Relaxed crystal structures

Ga6Se (P4/mmm), relaxed in r2SCAN:
{"group": "P4/mmm", "cell": {"a": 4.023, "c": 8.819}, "sites": [["Ga", "2e", 0, 0.5, 0.5], ["Ga", "2g", 0, 0, 0.2947], ["Ga", "2h", 0.5, 0.5, 0.1511], ["Se", "1a", 0, 0, 0]]}

Ga6Se (P-3m1), relaxed in r2SCAN:
{"group": "P-3m1", "cell": {"a": 3.57, "c": 26.924}, "sites": [["Ga", "2d", "1/3", "2/3", 0.0336], ["Ga", "2c", 0, 0, 0.0991], ["Ga", "2d", "2/3", "1/3", 0.1657], ["Ga", "2d", "1/3", "2/3", 0.2329], ["Ga", "2c", 0, 0, 0.2944], ["Ga", "2c", 0, 0, 0.3858], ["Se", "2d", "1/3", "2/3", 0.4322]]}

Ga6Se (P21/c), relaxed in r2SCAN:
{"group": "P2_1/c", "cell": {"a": 24.4, "b": 7.645, "c": 6.388, "beta": 91.23}, "sites": [["Ga", "4e", 0.0426, 0.4067, 0.0757], ["Ga", "4e", 0.0217, 0.0953, 0.1579], ["Ga", "4e", 0.1091, 0.9075, 0.3146], ["Ga", "4e", 0.0871, 0.5984, 0.4033], ["Ga", "4e", 0.1742, 0.4018, 0.551], ["Ga", "4e", 0.1504, 0.0931, 0.6384], ["Ga", "4e", 0.2385, 0.9069, 0.7957], ["Ga", "4e", 0.2169, 0.5986, 0.8817], ["Ga", "4e", 0.2886, 0.3788, 0.0407], ["Ga", "4e", 0.2826, 1.0605, 0.1226], ["Ga", "4e", 0.3883, 0.3927, 0.0635], ["Ga", "4e", 0.3733, 0.9016, 0.0689], ["Se", "4e", 0.4322, 0.3687, 0.4094], ["Se", "4e", 0.4238, 0.8439, 0.3988]]}

Ga6Se (P-1), relaxed in r2SCAN:
{"group": "P-1", "cell": {"a": 6.483, "b": 10.119, "c": 23.772, "alpha": 89.25, "beta": 89.51, "gamma": 72.48}, "sites": [["Ga", "2i", 0.0294, 0.0259, 0.0504], ["Ga", "2i", 0.3548, 0.3563, 0.0507], ["Ga", "2i", 0.6992, 0.703, 0.0484], ["Ga", "2i", 0.4665, 0.9741, 0.0502], ["Ga", "2i", 0.8005, 0.2946, 0.0491], ["Ga", "2i", 0.1304, 0.6382, 0.0492], ["Ga", "2i", 0.1904, 0.1861, 0.1134], ["Ga", "2i", 0.5311, 0.5293, 0.098], ["Ga", "2i", 0.8632, 0.8614, 0.1103], ["Ga", "2i", 0.3107, 0.7998, 0.1091], ["Ga", "2i", 0.6342, 0.1318, 0.1092], ["Ga", "2i", 0.9689, 0.4573, 0.1067], ["Ga", "2i", 0.2201, 0.1075, 0.2163], ["Ga", "2i", 0.4727, 0.4867, 0.1981], ["Ga", "2i", 0.8077, 0.8071, 0.211], ["Ga", "2i", 0.3883, 0.8303, 0.2111], ["Ga", "2i", 0.5984, 0.2171, 0.2074], ["Ga", "2i", 0.0457, 0.5612, 0.1971], ["Ga", "2i", 0.8866, 0.1557, 0.2855], ["Ga", "2i", 0.8911, 0.3647, 0.2245], ["Ga", "2i", 0.6738, 0.6156, 0.2644], ["Ga", "2i", 0.5831, 0.0135, 0.2757], ["Ga", "2i", 0.2676, 0.3517, 0.2695], ["Ga", "2i", 0.2571, 0.638, 0.2845], ["Ga", "2i", 0.0475, 0.8979, 0.2769], ["Ga", "2i", 0.8826, 0.2037, 0.385], ["Ga", "2i", 0.6816, 0.6108, 0.3689], ["Ga", "2i", 0.5008, 1.0088, 0.3786], ["Ga", "2i", 0.2813, 0.4052, 0.3716], ["Ga", "2i", 0.0793, 0.8212, 0.3791], ["Se", "2i", 0.2274, 0.2052, 0.426], ["Se", "2i", 0.0158, 0.6057, 0.4192], ["Se", "2i", 0.8182, 1.0054, 0.4362], ["Se", "2i", 0.6111, 0.4136, 0.4206], ["Se", "2i", 0.429, 0.8043, 0.4223]]}

Ga6Se (R-3m), relaxed in r2SCAN:
{"group": "R-3m", "cell": {"a": 8.008, "c": 17.936}, "sites": [["Ga", "18h", -0.1088, 0.1088, 0.1164], ["Ga", "18h", 0.1687, -0.1687, 0.0256], ["Se", "6c", 0, 0, 0.4017]]}

Ga6Se (Pmna), relaxed in r2SCAN:
{"group": "Pmna", "cell": {"a": 7.916, "b": 7.568, "c": 11.478}, "sites": [["Ga", "8i", 0.1662, 0.1635, 0.1632], ["Ga", "8i", 0.2607, 0.1466, -0.0509], ["Ga", "4h", 0, 0.3429, 0.01], ["Ga", "4h", 0, 0.1361, -0.1773], ["Se", "4h", 0.5, 0.2986, -0.1378]]}

Ga6Se (P-1), no spin, relaxed in r2SCAN:
{"group": "P-1", "cell": {"a": 4.013, "b": 6.593, "c": 44.336, "alpha": 102.7, "beta": 89.04, "gamma": 90.57}, "sites": [["Ga", "2i", 0.1465, 0.1658, 0.0222], ["Ga", "2i", 0.1461, 0.664, 0.0221], ["Ga", "2i", 0.6246, 0.4456, 0.04], ["Ga", "2i", 0.6243, 0.9443, 0.0396], ["Ga", "2i", 0.3856, 0.0565, 0.1024], ["Ga", "2i", 0.3853, 0.5547, 0.1014], ["Ga", "2i", 0.9081, 0.2732, 0.0842], ["Ga", "2i", 0.9086, 0.7784, 0.0842], ["Ga", "2i", 0.1618, 0.1597, 0.1629], ["Ga", "2i", 0.1641, 0.6599, 0.164], ["Ga", "2i", 0.6858, 0.3863, 0.1458], ["Ga", "2i", 0.6868, 0.8761, 0.1459], ["Ga", "2i", 0.4428, -0.0176, 0.2074], ["Ga", "2i", 0.4431, 0.4823, 0.2075], ["Ga", "2i", 0.9181, 0.2609, 0.225], ["Ga", "2i", 0.9261, 0.7598, 0.2264], ["Ga", "2i", 0.2654, 0.0842, 0.2692], ["Ga", "2i", 0.2611, 0.5709, 0.2696], ["Ga", "2i", 0.7435, 0.3553, 0.2868], ["Ga", "2i", 0.7693, 0.8546, 0.2867], ["Ga", "2i", 0.5708, 0.428, 0.3426], ["Ga", "2i", -0.0141, 0.9278, 0.3412], ["Ga", "2i", 0.5026, -0.0352, 0.4719], ["Ga", "2i", 0.0027, 0.4647, 0.4719], ["Se", "2i", 0.4824, 0.8005, 0.367], ["Se", "2i", 0.062, 0.298, 0.3678], ["Se", "2i", 0.5065, 0.2649, 0.4468], ["Se", "2i", 0.0053, 0.7649, 0.4468]]}

Ga6Se (Pbcm), relaxed in r2SCAN:
{"group": "Pbcm", "cell": {"a": 7.572, "b": 13.921, "c": 13.065}, "sites": [["Ga", "4d", 0.1517, 0.3272, 0.25], ["Ga", "4d", -0.1699, -0.0012, 0.25], ["Ga", "4d", 0.3376, 0.173, 0.25], ["Ga", "4d", -0.3485, 0.1568, 0.25], ["Ga", "8e", -0.1447, 0.2827, 0.3458], ["Ga", "8e", 0.1602, 0.2204, 0.4135], ["Ga", "8e", -0.1526, 0.1118, 0.4077], ["Ga", "8e", 0.1386, 0.0459, 0.3478], ["Se", "8e", -0.2998, 0.4145, 0.429]]}

Ga6Se (Cmcm), relaxed in r2SCAN:
{"group": "Cmcm", "cell": {"a": 8.029, "b": 12.774, "c": 12.921}, "sites": [["Ga", "8g", 0.1623, 0.0192, 0.25], ["Ga", "8g", 0.1621, -0.328, 0.25], ["Ga", "8f", 0, -0.0407, 0.4154], ["Ga", "8f", 0, -0.2511, 0.4098], ["Ga", "16h", 0.2513, -0.1533, 0.3473], ["Se", "8f", 0, 0.3731, 0.4481]]}

Ga6Se (P-1), relaxed in r2SCAN:
{"group": "P-1", "cell": {"a": 6.331, "b": 6.327, "c": 26.426, "alpha": 89.01, "beta": 86.62, "gamma": 60.02}, "sites": [["Ga", "2i", 0.0068, 0.082, 0.2945], ["Ga", "2i", 0.0143, 0.1459, 0.3861], ["Ga", "2i", 0.0243, 0.4241, 0.1559], ["Ga", "2i", 0.1125, 0.3784, 0.2467], ["Ga", "2i", 0.1602, 0.5808, 0.0155], ["Ga", "2i", 0.1629, 0.1554, 0.9057], ["Ga", "2i", 0.1609, 0.0314, 0.1008], ["Ga", "2i", 0.1791, 0.2185, 0.7047], ["Ga", "2i", 0.2704, 0.1148, 0.0134], ["Ga", "2i", 0.2786, 0.7533, 0.8484], ["Ga", "2i", 0.2889, 0.1853, 0.6136], ["Ga", "2i", 0.3046, 0.5601, 0.112], ["Ga", "2i", 0.3183, 0.5908, 0.2936], ["Ga", "2i", 0.3494, 0.5109, 0.3853], ["Ga", "2i", 0.3837, 0.7334, 0.9575], ["Ga", "2i", 0.3813, 0.8091, 0.7574], ["Ga", "2i", 0.4441, 0.8751, 0.2436], ["Ga", "2i", 0.4569, 0.2425, 0.8475], ["Se", "2i", 0.012, 0.8252, 0.4383], ["Se", "2i", 0.3214, 0.5068, 0.5686], ["Se", "2i", 0.3464, 0.1614, 0.4242]]}
